Relaxed surfaces of ScCo2B2 (I4/mmm)

Miller indices refer to the conventional cell with roughly a = 3.4 Å, c = 8.3 Å. A slab's termination, or an adsorbate's site, needn't be the most stable one. Unless it was free, the lattice is the bulk crystal's, which may come from another functional.

A (001) slab (16 B, 16 Co and 8 Sc atoms), relaxed in r2SCAN:
40
Lattice="4.8909 0 0 0 4.8909 0 0 0 31.7852" pbc="T T F"
Sc 0 0 7.747
B 2.445 0 8.671
B 0 2.445 8.671
Co 1.25 1.25 9.576
Co 3.641 1.25 9.576
Co 1.25 3.641 9.576
Co 3.641 3.641 9.576
B 0 0 10.609
B 2.445 2.445 10.717
Sc 2.445 0 11.678
Sc 0 2.445 11.678
B 0 0 12.723
B 2.445 2.445 12.713
Co 1.224 1.224 13.785
Co 3.667 1.224 13.785
Co 1.224 3.667 13.785
Co 3.667 3.667 13.785
B 2.445 0 14.85
B 0 2.445 14.85
Sc 0 0 15.887
Sc 2.445 2.445 15.898
B 2.445 0 16.935
B 0 2.445 16.935
Co 1.222 1.222 18
Co 3.669 1.222 18
Co 1.222 3.669 18
Co 3.669 3.669 18
B 0 0 19.072
B 2.445 2.445 19.063
Sc 2.445 0 20.107
Sc 0 2.445 20.107
B 0 0 21.068
B 2.445 2.445 21.176
Co 1.195 1.195 22.21
Co 3.696 1.195 22.21
Co 1.195 3.696 22.21
Co 3.696 3.696 22.21
B 2.445 0 23.114
B 0 2.445 23.114
Sc 2.445 2.445 24.038

A (001) slab (8 B, 8 Co and 4 Sc atoms), relaxed in r2SCAN with the first 10 atoms held:
20
Lattice="3.4584 0 0 0 3.4584 0 0 0 30.729" pbc="T T F"
Sc 1.729 1.729 11.671
B 0 0 12.727
Co 1.729 0 13.782
Co 0 1.729 13.782
B 1.729 1.729 14.836
Sc 0 0 15.893
B 1.729 1.729 16.949
Co 1.729 0 18.003
Co 0 1.729 18.003
B 0 0 19.058
Sc 0 0 7.578
B 1.729 1.729 8.479
Co 1.729 0 9.545
Co 0 1.729 9.545
B 0 0 10.599
Sc 1.729 1.729 20.096
B 0 0 21.211
Co 1.729 0 22.224
Co 0 1.729 22.224
B 1.729 1.729 22.965

A (103) slab (12 B, 12 Co and 6 Sc atoms), relaxed in r2SCAN:
30
Lattice="3.4584 0 0 -1.7292 6.6881 0 0 0 26.9055" pbc="T T F"
Co 1.73 1.411 7.558
B 0 6.16 7.914
Sc 1.73 3.965 8.067
B 0 2.079 8.347
Co 0 0.023 8.544
Co 0 5.332 9.647
B 0 3.297 9.875
Sc 1.729 1.314 10.157
B 1.729 6.019 10.49
Co 1.729 4 10.726
Co 0 2.653 11.812
B 0 0.633 12.082
Sc 0 5.331 12.366
B 1.729 3.322 12.636
Co 1.729 1.314 12.902
Co 1.729 6.66 14.003
B 1.729 4.653 14.27
Sc 0 2.644 14.539
B 1.729 0.654 14.823
Co 0 5.322 15.094
Co 1.729 3.975 16.179
B 1.729 1.956 16.416
Sc 1.729 6.661 16.748
B 0 4.678 17.031
Co 0 2.643 17.258
Co 1.729 1.263 18.361
B 0 5.896 18.558
Sc 1.729 4.01 18.838
B 0 1.815 18.991
Co 1.729 6.564 19.347

A (105) slab (28 B, 28 Co and 14 Sc atoms), relaxed in r2SCAN:
70
Lattice="6.9168 0 0 -1.7292 9.6215 0 0 0 25.5213" pbc="T T F"
Sc -0.001 0.18 7.69
B 1.734 2.203 7.874
B 5.183 2.196 7.87
Co 1.732 4.136 7.962
Co 5.186 4.13 7.953
Co 3.46 2.524 8.61
Co -0.001 2.566 8.587
B 0.003 4.615 8.878
B 3.457 4.567 8.894
Sc 1.733 6.501 9.018
Sc 5.182 6.449 9.052
Co 1.751 0.932 9.335
Co 5.165 0.931 9.336
B -0.013 8.563 9.292
B 3.471 8.561 9.291
Co 1.729 9.014 10.084
Co 5.188 8.991 10.127
B 0 1.404 10.293
B 3.458 1.413 10.324
Sc 1.727 3.412 10.466
Sc 5.19 3.41 10.467
B 0.001 5.418 10.649
B 3.457 5.411 10.657
Co -0.005 7.443 10.892
Co 3.464 7.441 10.891
Co 1.729 5.899 11.634
Co 5.188 5.895 11.641
B 1.729 7.924 11.842
B 5.188 7.921 11.886
Sc 1.732 0.302 11.983
Sc 5.185 0.3 11.981
B 0 2.314 12.171
B 3.459 2.307 12.179
Co 0 4.334 12.378
Co 3.458 4.33 12.381
Co 1.729 2.78 13.14
Co 5.188 2.776 13.143
B 1.729 4.803 13.342
B 5.188 4.796 13.35
Sc 0.002 6.81 13.54
Sc 3.456 6.808 13.539
B 5.187 8.81 13.636
B 1.73 8.807 13.679
Co -0.001 1.215 13.88
Co 3.459 1.211 13.887
Co -0.005 9.29 14.63
Co 3.464 9.288 14.629
B 1.731 1.699 14.865
B 5.186 1.692 14.872
Sc -0.002 3.7 15.054
Sc 3.46 3.698 15.056
B 1.729 5.697 15.197
B 5.188 5.706 15.229
Co 1.729 7.717 15.437
Co 5.188 7.74 15.394
Co 0.022 6.179 16.186
Co 3.436 6.178 16.187
B -0.013 8.17 16.231
B 3.472 8.169 16.229
Sc 3.455 0.609 16.503
Sc 0.006 0.661 16.469
B 1.731 2.543 16.628
B 5.185 2.495 16.644
Co 5.189 4.544 16.935
Co 1.727 4.586 16.911
Co 0.002 2.98 17.568
Co 3.456 2.974 17.559
B 3.454 4.907 17.647
B 0.004 4.914 17.651
Sc 5.189 6.93 17.831

A (116) slab (18 B, 18 Co and 9 Sc atoms), relaxed in r2SCAN:
45
Lattice="4.8909 0 0 0 8.4642 0 0 0 25.2653" pbc="T T F"
B 0 2.864 7.667
Co 1.247 4.332 7.855
Co 3.644 4.332 7.855
Sc 0 8.427 7.93
B 0 5.81 8.279
B 2.445 0.563 8.809
Co 1.247 2.115 8.91
Co 3.644 2.115 8.91
Sc 2.445 6.306 9.029
B 2.445 3.756 9.333
B 0 6.814 9.88
Sc 0 4.169 10.17
Co 1.22 8.436 10.206
Co 3.671 8.436 10.206
B 0 1.574 10.454
B 2.445 4.719 11.109
Sc 2.445 2.099 11.378
Co 1.222 6.328 11.438
Co 3.669 6.328 11.438
B 2.445 7.912 11.776
B 0 2.609 12.288
Co 1.216 4.203 12.633
Co 3.675 4.203 12.633
Sc 0 8.435 12.633
B 0 5.797 12.977
B 2.445 0.495 13.49
Co 1.222 2.079 13.828
Co 3.669 2.079 13.828
Sc 2.445 6.308 13.887
B 2.445 3.687 14.156
B 0 6.832 14.811
Sc 0 4.237 15.095
Co 1.22 8.435 15.059
Co 3.671 8.435 15.059
B 0 1.593 15.385
B 2.445 4.65 15.933
Sc 2.445 2.101 16.237
Co 1.247 6.291 16.356
Co 3.644 6.291 16.356
B 2.445 7.844 16.457
B 0 2.597 16.986
Sc 0 8.444 17.335
Co 1.247 4.075 17.41
Co 3.644 4.075 17.41
B 0 5.543 17.598
